Relaxed structures from a DFT study of these cases:
- a 2-atom Pd cluster on Cu(100)
- a single Pd adatom on Cu(100)
- a 3-atom Pd cluster on Cu(100)
- a 4-atom Pd cluster on Cu(100)
- a 5-atom Pd cluster on Cu(100)
- a 6-atom Pd cluster on Cu(100)

They can include metastable forms and reference structures, such as a clean host or a free molecule. Learned potentials proposed many of the starting structures, and made any amorphous part.

A slab (Cu80Pd), relaxed in r2SCAN+rVV10 with the first 32 atoms held:
81
Lattice="10.0709 0 0 0 10.0709 0 0 0 25.6" pbc="T T F"
Cu 0 0 2
Cu 2.518 0 2
Cu 5.035 0 2
Cu 7.553 0 2
Cu 0 2.518 2
Cu 2.518 2.518 2
Cu 5.035 2.518 2
Cu 7.553 2.518 2
Cu 0 5.035 2
Cu 2.518 5.035 2
Cu 5.035 5.035 2
Cu 7.553 5.035 2
Cu 0 7.553 2
Cu 2.518 7.553 2
Cu 5.035 7.553 2
Cu 7.553 7.553 2
Cu 1.259 1.259 3.78
Cu 3.777 1.259 3.78
Cu 6.294 1.259 3.78
Cu 8.812 1.259 3.78
Cu 1.259 3.777 3.78
Cu 3.777 3.777 3.78
Cu 6.294 3.777 3.78
Cu 8.812 3.777 3.78
Cu 1.259 6.294 3.78
Cu 3.777 6.294 3.78
Cu 6.294 6.294 3.78
Cu 8.812 6.294 3.78
Cu 1.259 8.812 3.78
Cu 3.777 8.812 3.78
Cu 6.294 8.812 3.78
Cu 8.812 8.812 3.78
Cu 0.002 0.002 5.574
Cu 2.516 0.002 5.574
Cu 5.036 0 5.564
Cu 7.553 0 5.564
Cu 0.002 2.516 5.574
Cu 2.516 2.516 5.574
Cu 5.036 2.518 5.564
Cu 7.553 2.518 5.564
Cu 0 5.036 5.564
Cu 2.518 5.036 5.564
Cu 5.034 5.034 5.565
Cu 7.554 5.034 5.564
Cu 0 7.553 5.564
Cu 2.518 7.553 5.564
Cu 5.034 7.554 5.564
Cu 7.554 7.554 5.564
Cu 8.808 6.294 7.35
Cu 6.294 8.808 7.35
Cu 1.259 1.259 7.382
Cu 3.775 1.259 7.357
Cu 6.294 1.259 7.351
Cu 8.813 1.259 7.357
Cu 1.259 3.775 7.357
Cu 3.774 3.774 7.356
Cu 6.294 3.78 7.35
Cu 8.815 3.774 7.356
Cu 1.259 6.294 7.351
Cu 3.78 6.294 7.35
Cu 6.294 6.294 7.354
Cu 1.259 8.813 7.357
Cu 3.774 8.815 7.356
Cu 8.815 8.815 7.356
Cu 5.048 2.52 9.083
Cu 7.54 2.52 9.083
Cu 2.555 2.555 9.115
Cu 10.034 2.555 9.115
Cu 2.52 5.048 9.083
Cu 5.034 5.034 9.084
Cu 7.555 5.034 9.084
Cu 10.069 5.048 9.083
Cu 2.52 7.54 9.083
Cu 10.069 7.54 9.083
Cu 5.034 7.555 9.084
Cu 7.555 7.555 9.084
Cu 2.555 10.034 9.115
Cu 10.034 10.034 9.115
Cu 5.048 10.069 9.083
Cu 7.54 10.069 9.083
Pd 1.259 1.259 10.763

A slab (Cu80Pd), relaxed in RPBE with the first 32 atoms held:
81
Lattice="10.3891 0 0 0 10.3891 0 0 0 26.409" pbc="T T F"
Cu 0 0 2.063
Cu 2.598 0 2.063
Cu 5.194 0 2.063
Cu 7.792 0 2.063
Cu 0 2.598 2.063
Cu 2.598 2.598 2.063
Cu 5.194 2.598 2.063
Cu 7.792 2.598 2.063
Cu 0 5.194 2.063
Cu 2.598 5.194 2.063
Cu 5.194 5.194 2.063
Cu 7.792 5.194 2.063
Cu 0 7.792 2.063
Cu 2.598 7.792 2.063
Cu 5.194 7.792 2.063
Cu 7.792 7.792 2.063
Cu 1.299 1.299 3.9
Cu 3.896 1.299 3.9
Cu 6.493 1.299 3.9
Cu 9.091 1.299 3.9
Cu 1.299 3.896 3.9
Cu 3.896 3.896 3.9
Cu 6.493 3.896 3.9
Cu 9.091 3.896 3.9
Cu 1.299 6.493 3.9
Cu 3.896 6.493 3.9
Cu 6.493 6.493 3.9
Cu 9.091 6.493 3.9
Cu 1.299 9.091 3.9
Cu 3.896 9.091 3.9
Cu 6.493 9.091 3.9
Cu 9.091 9.091 3.9
Cu 0.002 0.002 5.745
Cu 2.596 0.002 5.745
Cu 5.195 -0.001 5.734
Cu 7.791 -0.001 5.734
Cu 0.002 2.596 5.745
Cu 2.596 2.596 5.745
Cu 5.195 2.598 5.734
Cu 7.791 2.598 5.734
Cu -0.001 5.195 5.734
Cu 2.598 5.195 5.734
Cu 5.192 5.192 5.736
Cu 7.794 5.192 5.736
Cu -0.001 7.791 5.734
Cu 2.598 7.791 5.734
Cu 5.192 7.794 5.735
Cu 7.794 7.794 5.735
Cu 1.299 1.299 7.598
Cu 3.892 1.299 7.58
Cu 6.493 1.299 7.572
Cu 9.094 1.299 7.579
Cu 1.299 3.892 7.58
Cu 3.888 3.888 7.584
Cu 6.493 3.9 7.57
Cu 9.098 3.888 7.584
Cu 1.299 6.493 7.572
Cu 3.9 6.493 7.57
Cu 6.493 6.493 7.574
Cu 9.086 6.493 7.57
Cu 1.299 9.094 7.579
Cu 3.888 9.098 7.584
Cu 6.493 9.086 7.57
Cu 9.098 9.098 7.584
Cu 5.208 2.599 9.348
Cu 7.779 2.599 9.348
Cu 2.599 5.208 9.348
Cu 5.193 5.193 9.35
Cu 7.794 5.193 9.349
Cu 10.387 5.208 9.348
Cu 2.599 7.779 9.348
Cu 5.193 7.794 9.349
Cu 7.794 7.794 9.349
Cu 10.387 7.779 9.348
Cu 5.208 10.387 9.348
Cu 7.779 10.387 9.348
Cu 2.628 2.628 9.399
Cu 10.359 2.628 9.399
Cu 2.628 10.359 9.399
Cu 10.359 10.359 9.399
Pd 1.298 1.298 11.096

A slab (Cu80Pd), relaxed in PBEsol with the first 32 atoms held:
81
Lattice="10.08 0 0 0 10.08 0 0 0 25.623" pbc="T T F"
Cu 0 0 2.002
Cu 2.52 0 2.002
Cu 5.04 0 2.002
Cu 7.56 0 2.002
Cu 0 2.52 2.002
Cu 2.52 2.52 2.002
Cu 5.04 2.52 2.002
Cu 7.56 2.52 2.002
Cu 0 5.04 2.002
Cu 2.52 5.04 2.002
Cu 5.04 5.04 2.002
Cu 7.56 5.04 2.002
Cu 0 7.56 2.002
Cu 2.52 7.56 2.002
Cu 5.04 7.56 2.002
Cu 7.56 7.56 2.002
Cu 1.26 1.26 3.783
Cu 3.78 1.26 3.783
Cu 6.3 1.26 3.783
Cu 8.82 1.26 3.783
Cu 1.26 3.78 3.783
Cu 3.78 3.78 3.783
Cu 6.3 3.78 3.783
Cu 8.82 3.78 3.783
Cu 1.26 6.3 3.783
Cu 3.78 6.3 3.783
Cu 6.3 6.3 3.783
Cu 8.82 6.3 3.783
Cu 1.26 8.82 3.783
Cu 3.78 8.82 3.783
Cu 6.3 8.82 3.783
Cu 8.82 8.82 3.783
Cu 0.002 0.002 5.577
Cu 2.518 0.002 5.577
Cu 5.04 0 5.566
Cu 7.56 0 5.566
Cu 0.002 2.518 5.577
Cu 2.518 2.518 5.577
Cu 5.04 2.521 5.566
Cu 7.559 2.521 5.566
Cu 0 5.04 5.566
Cu 2.521 5.04 5.566
Cu 5.039 5.039 5.567
Cu 7.561 5.039 5.567
Cu 0 7.56 5.566
Cu 2.521 7.56 5.566
Cu 5.039 7.561 5.567
Cu 7.561 7.561 5.567
Cu 1.26 1.26 7.384
Cu 3.778 1.26 7.359
Cu 6.3 1.26 7.352
Cu 8.822 1.26 7.359
Cu 1.26 3.778 7.359
Cu 3.777 3.777 7.359
Cu 6.3 3.784 7.352
Cu 8.823 3.777 7.359
Cu 1.26 6.3 7.352
Cu 3.784 6.3 7.352
Cu 6.3 6.3 7.356
Cu 8.816 6.3 7.352
Cu 1.26 8.822 7.359
Cu 3.777 8.823 7.359
Cu 6.3 8.816 7.352
Cu 8.823 8.823 7.358
Cu 5.053 2.522 9.082
Cu 7.547 2.522 9.082
Cu 2.557 2.557 9.116
Cu 10.043 2.557 9.116
Cu 5.038 5.039 9.082
Cu 7.562 5.039 9.082
Cu 2.522 5.053 9.082
Cu 10.078 5.053 9.082
Cu 2.522 7.547 9.082
Cu 10.078 7.547 9.082
Cu 5.039 7.562 9.082
Cu 7.562 7.562 9.082
Cu 2.557 10.043 9.116
Cu 10.043 10.043 9.116
Cu 5.053 10.078 9.082
Cu 7.547 10.078 9.082
Pd 1.26 1.26 10.757

A slab (Cu80Pd2), relaxed in r2SCAN+rVV10 with the first 32 atoms held:
82
Lattice="10.0709 0 0 0 10.0709 0 0 0 25.6" pbc="T T F"
Cu 0 0 2
Cu 2.518 0 2
Cu 5.035 0 2
Cu 7.553 0 2
Cu 0 2.518 2
Cu 2.518 2.518 2
Cu 5.035 2.518 2
Cu 7.553 2.518 2
Cu 0 5.035 2
Cu 2.518 5.035 2
Cu 5.035 5.035 2
Cu 7.553 5.035 2
Cu 0 7.553 2
Cu 2.518 7.553 2
Cu 5.035 7.553 2
Cu 7.553 7.553 2
Cu 1.259 1.259 3.78
Cu 3.777 1.259 3.78
Cu 6.294 1.259 3.78
Cu 8.812 1.259 3.78
Cu 1.259 3.777 3.78
Cu 3.777 3.777 3.78
Cu 6.294 3.777 3.78
Cu 8.812 3.777 3.78
Cu 1.259 6.294 3.78
Cu 3.777 6.294 3.78
Cu 6.294 6.294 3.78
Cu 8.812 6.294 3.78
Cu 1.259 8.812 3.78
Cu 3.777 8.812 3.78
Cu 6.294 8.812 3.78
Cu 8.812 8.812 3.78
Cu 0.003 0 5.577
Cu 2.514 0 5.577
Cu 5.037 0 5.56
Cu 7.552 0 5.56
Cu 0.002 2.516 5.57
Cu 2.516 2.516 5.57
Cu 5.034 2.518 5.562
Cu 7.555 2.518 5.562
Cu 0.001 5.035 5.563
Cu 2.517 5.035 5.563
Cu 5.034 5.035 5.562
Cu 7.555 5.035 5.562
Cu 0.002 7.555 5.57
Cu 2.516 7.555 5.57
Cu 5.034 7.553 5.562
Cu 7.555 7.553 5.562
Cu 6.294 1.263 7.342
Cu 3.778 3.776 7.348
Cu 6.294 3.78 7.347
Cu 8.811 3.776 7.348
Cu 3.778 6.295 7.348
Cu 6.294 6.291 7.347
Cu 8.811 6.295 7.348
Cu 6.294 8.808 7.342
Cu 1.259 1.256 7.375
Cu 3.773 1.256 7.355
Cu 8.816 1.256 7.355
Cu 1.259 3.774 7.356
Cu 1.259 6.297 7.356
Cu 1.259 8.815 7.375
Cu 3.773 8.816 7.355
Cu 8.816 8.815 7.355
Cu 2.591 0 9.14
Cu 5.062 0 9.078
Cu 7.527 0 9.078
Cu 9.998 0 9.14
Cu 5.048 2.518 9.08
Cu 7.541 2.518 9.08
Cu 2.562 2.558 9.105
Cu 10.027 2.558 9.105
Cu 2.52 5.036 9.086
Cu 5.034 5.036 9.082
Cu 7.555 5.036 9.082
Cu 10.068 5.035 9.086
Cu 2.562 7.513 9.105
Cu 10.027 7.513 9.105
Cu 5.048 7.553 9.08
Cu 7.541 7.553 9.08
Pd 1.259 1.339 10.805
Pd 1.259 8.732 10.805

A slab (Cu80Pd2), relaxed in RPBE with the first 32 atoms held:
82
Lattice="10.3891 0 0 0 10.3891 0 0 0 26.409" pbc="T T F"
Cu 0 0 2.063
Cu 2.598 0 2.063
Cu 5.194 0 2.063
Cu 7.792 0 2.063
Cu 0 2.598 2.063
Cu 2.598 2.598 2.063
Cu 5.194 2.598 2.063
Cu 7.792 2.598 2.063
Cu 0 5.194 2.063
Cu 2.598 5.194 2.063
Cu 5.194 5.194 2.063
Cu 7.792 5.194 2.063
Cu 0 7.792 2.063
Cu 2.598 7.792 2.063
Cu 5.194 7.792 2.063
Cu 7.792 7.792 2.063
Cu 1.299 1.299 3.9
Cu 3.896 1.299 3.9
Cu 6.493 1.299 3.9
Cu 9.091 1.299 3.9
Cu 1.299 3.896 3.9
Cu 3.896 3.896 3.9
Cu 6.493 3.896 3.9
Cu 9.091 3.896 3.9
Cu 1.299 6.493 3.9
Cu 3.896 6.493 3.9
Cu 6.493 6.493 3.9
Cu 9.091 6.493 3.9
Cu 1.299 9.091 3.9
Cu 3.896 9.091 3.9
Cu 6.493 9.091 3.9
Cu 9.091 9.091 3.9
Cu 0.003 0 5.748
Cu 2.595 0 5.748
Cu 5.196 0 5.731
Cu 7.791 0 5.731
Cu 0.001 2.597 5.742
Cu 2.596 2.597 5.742
Cu 5.192 2.597 5.733
Cu 7.795 2.597 5.733
Cu 0.001 5.195 5.735
Cu 2.596 5.195 5.735
Cu 5.191 5.195 5.734
Cu 7.795 5.195 5.734
Cu 0.001 7.793 5.742
Cu 2.596 7.793 5.742
Cu 5.192 7.793 5.733
Cu 7.795 7.793 5.733
Cu 1.299 1.295 7.596
Cu 3.887 1.293 7.582
Cu 6.493 1.303 7.562
Cu 9.099 1.293 7.582
Cu 1.299 3.891 7.581
Cu 3.894 3.892 7.575
Cu 6.493 3.9 7.567
Cu 9.093 3.892 7.575
Cu 1.299 6.499 7.581
Cu 3.894 6.497 7.575
Cu 6.493 6.49 7.567
Cu 9.093 6.497 7.574
Cu 1.299 9.095 7.596
Cu 3.887 9.096 7.582
Cu 6.493 9.086 7.562
Cu 9.099 9.096 7.582
Cu 5.222 0 9.341
Cu 7.765 0 9.341
Cu 5.207 2.597 9.345
Cu 7.779 2.597 9.345
Cu 5.193 5.195 9.347
Cu 7.793 5.195 9.347
Cu 5.207 7.792 9.345
Cu 7.779 7.792 9.345
Cu 2.668 0 9.428
Cu 10.319 0 9.428
Cu 2.636 2.632 9.387
Cu 10.35 2.632 9.387
Cu 2.6 5.195 9.351
Cu 10.386 5.195 9.35
Cu 2.636 7.757 9.387
Cu 10.35 7.757 9.387
Pd 1.299 1.371 11.134
Pd 1.299 9.018 11.134

A slab (Cu80Pd2), relaxed in PBEsol with the first 32 atoms held:
82
Lattice="10.08 0 0 0 10.08 0 0 0 25.623" pbc="T T F"
Cu 0 0 2.002
Cu 2.52 0 2.002
Cu 5.04 0 2.002
Cu 7.56 0 2.002
Cu 0 2.52 2.002
Cu 2.52 2.52 2.002
Cu 5.04 2.52 2.002
Cu 7.56 2.52 2.002
Cu 0 5.04 2.002
Cu 2.52 5.04 2.002
Cu 5.04 5.04 2.002
Cu 7.56 5.04 2.002
Cu 0 7.56 2.002
Cu 2.52 7.56 2.002
Cu 5.04 7.56 2.002
Cu 7.56 7.56 2.002
Cu 1.26 1.26 3.783
Cu 3.78 1.26 3.783
Cu 6.3 1.26 3.783
Cu 8.82 1.26 3.783
Cu 1.26 3.78 3.783
Cu 3.78 3.78 3.783
Cu 6.3 3.78 3.783
Cu 8.82 3.78 3.783
Cu 1.26 6.3 3.783
Cu 3.78 6.3 3.783
Cu 6.3 6.3 3.783
Cu 8.82 6.3 3.783
Cu 1.26 8.82 3.783
Cu 3.78 8.82 3.783
Cu 6.3 8.82 3.783
Cu 8.82 8.82 3.783
Cu 0.004 0 5.579
Cu 2.517 0 5.579
Cu 5.041 0 5.562
Cu 7.559 0 5.562
Cu 0.002 2.519 5.572
Cu 2.518 2.519 5.572
Cu 5.038 2.52 5.564
Cu 7.562 2.52 5.564
Cu 0.002 5.04 5.566
Cu 2.519 5.04 5.566
Cu 5.038 5.04 5.564
Cu 7.562 5.04 5.564
Cu 0.002 7.561 5.572
Cu 2.518 7.561 5.572
Cu 5.038 7.56 5.564
Cu 7.562 7.56 5.564
Cu 6.3 1.264 7.342
Cu 6.3 3.783 7.348
Cu 6.3 6.297 7.347
Cu 6.3 8.816 7.342
Cu 1.26 1.257 7.377
Cu 3.775 1.257 7.357
Cu 8.825 1.257 7.356
Cu 1.26 3.776 7.358
Cu 3.78 3.779 7.35
Cu 8.82 3.779 7.35
Cu 1.26 6.304 7.358
Cu 3.78 6.301 7.35
Cu 8.82 6.301 7.35
Cu 1.26 8.823 7.377
Cu 3.776 8.823 7.356
Cu 8.825 8.823 7.356
Cu 2.596 0 9.14
Cu 5.067 0 9.075
Cu 7.533 0 9.075
Cu 10.004 0 9.14
Cu 5.053 2.52 9.077
Cu 7.548 2.52 9.077
Cu 2.563 2.56 9.108
Cu 10.036 2.56 9.108
Cu 2.523 5.04 9.084
Cu 5.039 5.04 9.079
Cu 7.562 5.04 9.079
Cu 10.077 5.04 9.084
Cu 2.564 7.52 9.108
Cu 10.036 7.52 9.108
Cu 5.053 7.56 9.077
Cu 7.548 7.56 9.077
Pd 1.26 1.328 10.797
Pd 1.26 8.752 10.797

A slab (Cu80Pd3), relaxed in r2SCAN+rVV10 with the first 32 atoms held:
83
Lattice="10.0709 0 0 0 10.0709 0 0 0 25.6" pbc="T T F"
Cu 0 0 2
Cu 2.518 0 2
Cu 5.035 0 2
Cu 7.553 0 2
Cu 0 2.518 2
Cu 2.518 2.518 2
Cu 5.035 2.518 2
Cu 7.553 2.518 2
Cu 0 5.035 2
Cu 2.518 5.035 2
Cu 5.035 5.035 2
Cu 7.553 5.035 2
Cu 0 7.553 2
Cu 2.518 7.553 2
Cu 5.035 7.553 2
Cu 7.553 7.553 2
Cu 1.259 1.259 3.78
Cu 3.777 1.259 3.78
Cu 6.294 1.259 3.78
Cu 8.812 1.259 3.78
Cu 1.259 3.777 3.78
Cu 3.777 3.777 3.78
Cu 6.294 3.777 3.78
Cu 8.812 3.777 3.78
Cu 1.259 6.294 3.78
Cu 3.777 6.294 3.78
Cu 6.294 6.294 3.78
Cu 8.812 6.294 3.78
Cu 1.259 8.812 3.78
Cu 3.777 8.812 3.78
Cu 6.294 8.812 3.78
Cu 8.812 8.812 3.78
Cu 0.001 2.518 5.558
Cu 2.52 2.514 5.567
Cu 5.033 2.514 5.568
Cu 7.552 2.518 5.558
Cu 0.001 5.036 5.558
Cu 2.52 5.039 5.568
Cu 5.033 5.039 5.568
Cu 7.552 5.036 5.559
Cu 0.002 7.555 5.559
Cu 2.522 7.556 5.575
Cu 5.032 7.556 5.575
Cu 7.551 7.555 5.559
Cu 0.002 10.069 5.559
Cu 2.522 10.069 5.575
Cu 5.032 10.069 5.575
Cu 7.551 10.069 5.559
Cu 1.259 1.255 7.346
Cu 6.294 1.255 7.347
Cu 8.812 1.262 7.338
Cu 1.258 3.777 7.341
Cu 6.295 3.777 7.341
Cu 8.812 3.777 7.34
Cu 1.259 6.298 7.347
Cu 6.294 6.298 7.347
Cu 8.812 6.291 7.339
Cu 8.812 8.812 7.335
Cu 3.777 1.253 7.369
Cu 3.777 3.776 7.351
Cu 3.777 6.3 7.369
Cu 1.27 8.812 7.362
Cu 3.777 8.812 7.387
Cu 6.284 8.812 7.362
Cu 2.442 0.023 9.143
Cu 5.111 0.023 9.143
Cu 10.045 -0.001 9.075
Cu 2.473 2.548 9.097
Cu 5.08 2.548 9.097
Cu 7.566 2.519 9.076
Cu 10.059 2.519 9.076
Cu 2.473 5.005 9.097
Cu 5.08 5.005 9.097
Cu 7.565 5.034 9.076
Cu 10.059 5.034 9.076
Cu 2.442 7.53 9.143
Cu 5.111 7.53 9.143
Cu 7.58 7.554 9.076
Cu 10.045 7.555 9.076
Cu 7.58 10.07 9.076
Pd 3.776 1.385 10.83
Pd 3.776 6.168 10.83
Pd 3.776 8.812 10.826

A slab (Cu80Pd3), relaxed in RPBE with the first 32 atoms held:
83
Lattice="10.3891 0 0 0 10.3891 0 0 0 26.409" pbc="T T F"
Cu 0 0 2.063
Cu 2.598 0 2.063
Cu 5.194 0 2.063
Cu 7.792 0 2.063
Cu 0 2.598 2.063
Cu 2.598 2.598 2.063
Cu 5.194 2.598 2.063
Cu 7.792 2.598 2.063
Cu 0 5.194 2.063
Cu 2.598 5.194 2.063
Cu 5.194 5.194 2.063
Cu 7.792 5.194 2.063
Cu 0 7.792 2.063
Cu 2.598 7.792 2.063
Cu 5.194 7.792 2.063
Cu 7.792 7.792 2.063
Cu 1.299 1.299 3.9
Cu 3.896 1.299 3.9
Cu 6.493 1.299 3.9
Cu 9.091 1.299 3.9
Cu 1.299 3.896 3.9
Cu 3.896 3.896 3.9
Cu 6.493 3.896 3.9
Cu 9.091 3.896 3.9
Cu 1.299 6.493 3.9
Cu 3.896 6.493 3.9
Cu 6.493 6.493 3.9
Cu 9.091 6.493 3.9
Cu 1.299 9.091 3.9
Cu 3.896 9.091 3.9
Cu 6.493 9.091 3.9
Cu 9.091 9.091 3.9
Cu 0.004 2.598 5.731
Cu 2.6 2.595 5.74
Cu 5.192 2.595 5.74
Cu 7.788 2.598 5.731
Cu 0.004 5.194 5.731
Cu 2.6 5.197 5.74
Cu 5.192 5.197 5.741
Cu 7.789 5.194 5.731
Cu 0.003 7.794 5.73
Cu 2.6 7.794 5.747
Cu 5.192 7.794 5.747
Cu 7.789 7.794 5.73
Cu 0.003 10.387 5.73
Cu 2.6 10.388 5.747
Cu 5.192 10.388 5.747
Cu 7.789 10.387 5.73
Cu 1.304 1.294 7.573
Cu 3.896 1.292 7.593
Cu 6.489 1.294 7.573
Cu 9.091 1.303 7.558
Cu 1.305 3.896 7.573
Cu 3.896 3.896 7.581
Cu 6.487 3.896 7.573
Cu 9.091 3.896 7.56
Cu 1.304 6.498 7.573
Cu 3.896 6.5 7.593
Cu 6.489 6.498 7.574
Cu 9.091 6.489 7.558
Cu 1.316 9.091 7.59
Cu 3.896 9.091 7.608
Cu 6.476 9.091 7.59
Cu 9.091 9.091 7.554
Cu 7.805 2.599 9.34
Cu 10.377 2.599 9.34
Cu 7.805 5.193 9.34
Cu 10.377 5.193 9.34
Cu 7.819 7.793 9.338
Cu 10.362 7.794 9.337
Cu 7.819 10.388 9.338
Cu 10.362 10.388 9.337
Cu 2.523 0.021 9.429
Cu 5.269 0.021 9.429
Cu 2.557 2.622 9.379
Cu 5.235 2.622 9.379
Cu 2.557 5.17 9.379
Cu 5.235 5.17 9.379
Cu 2.523 7.771 9.429
Cu 5.269 7.771 9.429
Pd 3.896 1.407 11.156
Pd 3.896 6.384 11.156
Pd 3.896 9.091 11.151

A slab (Cu80Pd3), relaxed in PBEsol with the first 32 atoms held:
83
Lattice="10.08 0 0 0 10.08 0 0 0 25.623" pbc="T T F"
Cu 0 0 2.002
Cu 2.52 0 2.002
Cu 5.04 0 2.002
Cu 7.56 0 2.002
Cu 0 2.52 2.002
Cu 2.52 2.52 2.002
Cu 5.04 2.52 2.002
Cu 7.56 2.52 2.002
Cu 0 5.04 2.002
Cu 2.52 5.04 2.002
Cu 5.04 5.04 2.002
Cu 7.56 5.04 2.002
Cu 0 7.56 2.002
Cu 2.52 7.56 2.002
Cu 5.04 7.56 2.002
Cu 7.56 7.56 2.002
Cu 1.26 1.26 3.783
Cu 3.78 1.26 3.783
Cu 6.3 1.26 3.783
Cu 8.82 1.26 3.783
Cu 1.26 3.78 3.783
Cu 3.78 3.78 3.783
Cu 6.3 3.78 3.783
Cu 8.82 3.78 3.783
Cu 1.26 6.3 3.783
Cu 3.78 6.3 3.783
Cu 6.3 6.3 3.783
Cu 8.82 6.3 3.783
Cu 1.26 8.82 3.783
Cu 3.78 8.82 3.783
Cu 6.3 8.82 3.783
Cu 8.82 8.82 3.783
Cu 0.002 2.52 5.561
Cu 2.523 2.517 5.571
Cu 5.037 2.517 5.571
Cu 7.558 2.52 5.561
Cu 0.002 5.04 5.561
Cu 2.523 5.043 5.571
Cu 5.037 5.043 5.571
Cu 7.558 5.04 5.561
Cu 0.002 7.562 5.561
Cu 2.524 7.562 5.577
Cu 5.036 7.562 5.578
Cu 7.558 7.562 5.561
Cu 0.002 10.078 5.561
Cu 2.524 10.078 5.577
Cu 5.036 10.078 5.578
Cu 7.558 10.078 5.561
Cu 1.261 1.257 7.349
Cu 6.299 1.257 7.349
Cu 8.82 1.264 7.339
Cu 1.261 3.78 7.345
Cu 6.299 3.78 7.346
Cu 8.82 3.78 7.341
Cu 1.261 6.303 7.349
Cu 6.299 6.303 7.349
Cu 8.82 6.296 7.339
Cu 8.82 8.82 7.335
Cu 3.78 1.255 7.373
Cu 3.78 3.78 7.358
Cu 3.78 6.305 7.373
Cu 1.271 8.82 7.363
Cu 3.78 8.82 7.389
Cu 6.289 8.82 7.363
Cu 2.442 0.021 9.144
Cu 5.118 0.021 9.144
Cu 2.476 2.548 9.103
Cu 5.084 2.548 9.103
Cu 7.572 2.521 9.074
Cu 10.068 2.521 9.073
Cu 2.476 5.012 9.103
Cu 5.084 5.012 9.103
Cu 7.572 5.039 9.074
Cu 10.068 5.039 9.073
Cu 2.442 7.539 9.144
Cu 5.118 7.539 9.144
Cu 7.587 7.561 9.072
Cu 10.053 7.561 9.072
Cu 7.587 10.079 9.072
Cu 10.053 10.079 9.072
Pd 3.78 1.364 10.823
Pd 3.78 6.196 10.823
Pd 3.78 8.82 10.818

A slab (Cu80Pd4), relaxed in r2SCAN+rVV10 with the first 32 atoms held:
84
Lattice="10.0709 0 0 0 10.0709 0 0 0 25.6" pbc="T T F"
Cu 0 0 2
Cu 2.518 0 2
Cu 5.035 0 2
Cu 7.553 0 2
Cu 0 2.518 2
Cu 2.518 2.518 2
Cu 5.035 2.518 2
Cu 7.553 2.518 2
Cu 0 5.035 2
Cu 2.518 5.035 2
Cu 5.035 5.035 2
Cu 7.553 5.035 2
Cu 0 7.553 2
Cu 2.518 7.553 2
Cu 5.035 7.553 2
Cu 7.553 7.553 2
Cu 1.259 1.259 3.78
Cu 3.777 1.259 3.78
Cu 6.294 1.259 3.78
Cu 8.812 1.259 3.78
Cu 1.259 3.777 3.78
Cu 3.777 3.777 3.78
Cu 6.294 3.777 3.78
Cu 8.812 3.777 3.78
Cu 1.259 6.294 3.78
Cu 3.777 6.294 3.78
Cu 6.294 6.294 3.78
Cu 8.812 6.294 3.78
Cu 1.259 8.812 3.78
Cu 3.777 8.812 3.78
Cu 6.294 8.812 3.78
Cu 8.812 8.812 3.78
Cu 0 0.001 5.568
Cu 2.516 0.001 5.566
Cu 5.035 0.002 5.561
Cu 7.554 0.002 5.566
Cu 0 2.518 5.578
Cu 2.517 2.518 5.568
Cu 5.035 2.518 5.56
Cu 7.554 2.518 5.568
Cu 0 5.035 5.569
Cu 2.517 5.034 5.566
Cu 5.035 5.034 5.561
Cu 7.555 5.034 5.566
Cu 0 7.553 5.56
Cu 2.516 7.553 5.561
Cu 5.035 7.553 5.556
Cu 7.555 7.553 5.561
Cu 3.773 1.26 7.349
Cu 6.298 1.26 7.349
Cu 3.773 3.776 7.349
Cu 6.298 3.776 7.349
Cu 1.258 6.291 7.349
Cu 3.779 6.297 7.341
Cu 6.292 6.297 7.341
Cu 8.813 6.291 7.349
Cu 1.258 8.816 7.349
Cu 3.779 8.81 7.341
Cu 6.292 8.81 7.341
Cu 8.813 8.816 7.349
Cu 1.257 1.26 7.362
Cu 8.813 1.26 7.361
Cu 1.258 3.775 7.362
Cu 8.813 3.775 7.362
Cu 5.035 0 9.082
Cu 0 2.518 9.123
Cu 2.588 2.518 9.126
Cu 5.035 2.518 9.085
Cu 7.483 2.518 9.126
Cu 5.035 5.036 9.083
Cu 0 5.106 9.126
Cu 2.562 5.079 9.097
Cu 7.51 5.08 9.097
Cu 0 7.553 9.085
Cu 2.518 7.553 9.082
Cu 5.036 7.553 9.077
Cu 7.553 7.553 9.083
Cu 0 10.001 9.126
Cu 2.561 10.027 9.097
Cu 7.509 10.027 9.097
Pd 1.346 1.171 10.862
Pd 8.725 1.172 10.862
Pd 1.346 3.864 10.862
Pd 8.725 3.864 10.862
